Relaxed crystal structures

Mo3Re2Os2C4 (R3m), relaxed in r2SCAN:
{"group": "R3m", "cell": {"a": 2.854, "c": 53.103}, "sites": [["Mo", "3a", 0, 0, 0], ["Mo", "3a", 0, 0, 0.0534], ["Mo", "3a", 0, 0, 0.9466], ["Re", "3a", 0, 0, 0.1063], ["Re", "3a", 0, 0, 0.8938], ["C", "3a", 0, 0, 0.6937], ["C", "3a", 0, 0, 0.64], ["C", "3a", 0, 0, 0.7479], ["C", "3a", 0, 0, 0.586], ["Os", "3a", 0, 0, 0.8129], ["Os", "3a", 0, 0, 0.5214]]}
